Relaxed surfaces of Sr2TiTaO6 (Fm-3m)

Miller indices refer to the conventional cell with roughly a = 8.0 Å. A slab's termination, or an adsorbate's site, needn't be the most stable one. Unless it was free, the lattice is the bulk crystal's, which may come from another functional.

A (100) slab (18 O, 6 Sr, 3 Ta and 3 Ti atoms), relaxed in r2SCAN with the first 10 atoms held:
30
Lattice="5.6208 0 0 0 5.6208 0 0 0 25.3399" pbc="T T F"
O 0 0 11.682
Sr 2.81 0 11.678
Sr 0 2.81 11.678
O 2.81 2.81 11.675
Ti 0 0 13.665
O 1.403 1.403 13.665
O 4.218 1.403 13.665
Ta 2.81 2.81 13.665
O 1.403 4.218 13.665
O 4.218 4.218 13.665
O 0 0 7.706
O 2.81 2.81 7.729
Sr 2.81 0 7.886
Sr 0 2.81 7.886
Ti 2.81 2.81 9.626
Ta 0 0 9.679
O 1.406 1.406 9.687
O 4.214 1.406 9.687
O 1.406 4.214 9.687
O 4.214 4.214 9.687
O 0 0 15.66
O 2.81 2.81 15.667
Sr 2.81 0 15.757
Sr 0 2.81 15.757
Ta 0 0 17.541
Ti 2.81 2.81 17.546
O 1.401 1.401 17.604
O 4.22 1.401 17.604
O 1.401 4.22 17.604
O 4.22 4.22 17.604

A (110) slab (24 O, 8 Sr, 4 Ta and 4 Ti atoms), relaxed in r2SCAN:
40
Lattice="5.6208 0 0 0 7.9491 0 0 0 26.6467" pbc="T T F"
O 4.459 0 8.102
O 4.442 3.975 8.143
Sr 0.028 2 9.09
O 2.685 1.976 9.134
Sr 0.028 5.949 9.09
O 2.685 5.973 9.134
Ta 2.962 0 9.191
Ti 3.011 3.975 9.173
O 1.175 0 10.278
O 1.158 3.975 10.275
O 3.945 0 10.801
O 3.966 3.975 10.787
Ti 0.027 0 11.909
O 0.001 1.981 11.904
Ta 0.02 3.975 11.915
O 0.001 5.968 11.904
Sr 2.79 1.998 11.965
Sr 2.79 5.952 11.965
O 1.594 0 13.148
O 1.591 3.975 13.136
O 4.402 0 13.51
O 4.405 3.975 13.498
Ta 2.83 0 14.732
O 2.812 1.993 14.742
Sr 5.601 1.977 14.682
Ti 2.837 3.975 14.738
O 2.812 5.956 14.742
Sr 5.601 5.972 14.682
O 1.134 3.975 15.846
O 1.155 0 15.86
O 3.968 0 16.372
O 3.985 3.975 16.369
Ti 0.2 0 17.474
O 5.496 1.999 17.513
Ta 0.152 3.975 17.455
O 5.496 5.95 17.513
Sr 2.838 1.974 17.557
Sr 2.838 5.975 17.557
O 1.631 0 18.503
O 1.649 3.975 18.545

A (111) slab (36 O, 12 Sr, 6 Ta and 6 Ti atoms), relaxed in r2SCAN:
60
Lattice="5.6208 0 0 0 9.7356 0 0 0 29.1682" pbc="T T F"
O 2.11 0.403 8.247
Ti 0.308 0.178 8.297
O 4.568 1.358 8.684
Sr 5.58 3.611 8.71
O 4.305 5.694 8.947
O 1.465 5.94 8.943
Sr 2.939 7.841 8.893
O 2.335 3.162 8.969
O 5.48 8.31 9.046
Ta 2.813 1.578 9.783
Ta 0.042 6.479 9.987
Sr 2.821 4.775 10.921
O 2.985 9.623 10.954
O 4.142 2.479 11.075
O 0.178 4.81 11.076
O 4.092 7.116 11.241
Sr 5.606 0.023 11.336
O 1.384 2.183 11.255
O 1.261 7.433 11.312
Ti 0.018 3.198 12.217
Ti 2.812 8.093 12.273
O 4.218 4.199 13.306
Sr 2.82 1.677 13.351
O 1.396 4.008 13.435
Sr 5.611 6.436 13.413
O 4.303 8.832 13.384
O 1.512 9.167 13.4
O 5.432 1.671 13.481
O 2.65 6.573 13.544
Ta 0.004 -0.001 14.56
Ta 2.814 4.867 14.56
O 2.979 3.161 15.576
O 0.196 8.063 15.639
O 4.117 0.567 15.72
O 1.325 0.902 15.737
Sr 0.017 3.298 15.707
O 4.233 5.726 15.686
O 1.41 5.535 15.815
Sr 2.809 8.057 15.769
Ti 2.816 1.641 16.848
Ti 5.611 6.536 16.903
O 4.367 2.301 17.808
Sr 0.023 9.711 17.784
O 1.536 2.618 17.879
O 4.244 7.551 17.865
O 5.45 4.924 18.045
O 1.486 7.255 18.045
O 2.644 0.111 18.167
Sr 2.807 4.959 18.199
Ta 5.586 3.255 19.133
Ta 2.815 8.155 19.338
O 0.148 1.424 20.074
Sr 2.689 1.893 20.228
O 4.164 3.794 20.178
O 1.324 4.04 20.174
O 3.293 6.572 20.152
Sr 0.048 6.123 20.41
O 1.06 8.376 20.436
Ti 5.32 9.556 20.824
O 3.518 9.331 20.873

A (210) slab (36 O, 12 Sr, 6 Ta and 6 Ti atoms), relaxed in r2SCAN with the first 24 atoms held:
60
Lattice="7.9491 0 0 -3.9745 8.8873 0 0 0 26.068" pbc="T T F"
O 0 0.003 11.258
Sr -1.987 4.444 11.257
Sr 1.987 4.444 11.257
O 0 8.884 11.255
Ti 0 1.777 12.145
O 1.984 1.777 12.145
Ta 3.975 1.777 12.145
O 5.965 1.777 12.145
O 0 6.223 12.142
O 3.975 6.22 12.148
O 0 3.552 13.032
O 3.975 3.558 13.036
Sr -1.987 7.999 13.034
Sr 1.987 7.999 13.034
O 0 0.89 13.92
O 3.975 0.887 13.926
O -1.991 5.332 13.923
Ta 0 5.332 13.923
O 1.991 5.332 13.923
Ti 3.975 5.332 13.923
Sr 1.987 2.666 14.811
Sr 5.962 2.666 14.811
O 0 7.113 14.813
O 3.975 7.107 14.81
O -0.163 1.821 7.834
Sr -1.929 6.385 8.007
O 5.907 3.722 8.504
O 2 3.421 8.622
Ta -0.025 3.445 8.673
O 4.218 7.978 8.655
O -0.236 8.146 8.681
Ti 3.909 3.673 8.754
Sr 5.984 0.59 9.087
O -0.039 5.383 9.324
Sr 1.908 0.835 9.449
O 3.955 5.334 9.481
O 4.026 2.566 10.259
Ti 0.002 7.177 10.274
O -0.026 2.798 10.432
Ta 3.938 7.149 10.355
O 1.977 7.186 10.375
O -1.988 7.009 10.467
O 5.963 0.101 15.601
O 4.001 4.312 15.636
Ta -3.938 8.848 15.713
O -1.977 8.811 15.693
O -0.052 4.544 15.809
Ti -0.002 8.82 15.794
O 0.02 1.776 16.587
Sr 2.066 6.275 16.619
O 4.014 1.727 16.744
Sr -2.01 6.52 16.981
Ti 0.065 3.437 17.314
O 1.975 3.689 17.446
Ta 4 3.665 17.395
O 0.236 7.852 17.387
O 3.731 8.019 17.413
O 6.016 3.388 17.564
Sr 5.903 0.725 18.061
O 4.137 5.289 18.234

A (100) slab (36 O, 12 Sr, 6 Ta and 6 Ti atoms), relaxed in r2SCAN:
60
Lattice="5.6208 0 0 0 11.2417 0 0 0 27.3307" pbc="T T F"
O 0 0.314 7.717
O 2.81 2.51 7.743
Sr 2.81 0.141 7.935
Sr 0 2.735 7.938
Ti 2.81 2.915 9.538
O 1.357 4.236 9.518
O 4.264 4.236 9.518
O 1.463 9.841 9.537
O 4.158 9.841 9.537
Ta 0 11.157 9.596
O 1.398 1.402 9.831
O 4.223 1.402 9.831
Ta 0 5.674 9.842
O 1.404 7.039 9.903
O 4.217 7.039 9.903
Ti 2.81 8.408 9.87
Sr 0 2.705 11.63
Sr 2.81 0.068 11.655
O 2.81 3.036 11.651
O 0 5.364 11.688
Sr 2.81 5.603 11.666
Sr 0 8.487 11.71
O 2.81 8.656 11.703
O 0 11.035 11.657
O 1.4 1.407 13.508
O 4.221 1.407 13.508
O 1.409 7.024 13.503
O 4.212 7.024 13.503
Ta 2.81 2.823 13.61
Ti 0 0 13.665
Ti 0 5.621 13.665
Ta 2.81 8.419 13.721
O 1.409 4.218 13.827
O 4.212 4.218 13.827
O 1.4 9.835 13.823
O 4.221 9.835 13.823
O 2.81 2.586 15.628
Sr 0 2.755 15.621
O 0 5.878 15.643
O 0 0.207 15.674
Sr 2.81 5.639 15.664
O 2.81 8.206 15.68
Sr 0 8.537 15.7
Sr 2.81 11.174 15.676
O 1.404 4.202 17.428
O 4.217 4.202 17.428
Ti 2.81 2.834 17.46
Ta 0 5.568 17.489
O 1.398 9.84 17.5
O 4.223 9.84 17.5
Ta 0 0.085 17.735
O 1.463 1.401 17.794
O 4.158 1.401 17.794
O 1.357 7.006 17.812
O 4.264 7.006 17.812
Ti 2.81 8.327 17.793
Sr 0 8.506 19.393
Sr 2.81 11.101 19.396
O 2.81 8.731 19.588
O 0 10.928 19.614
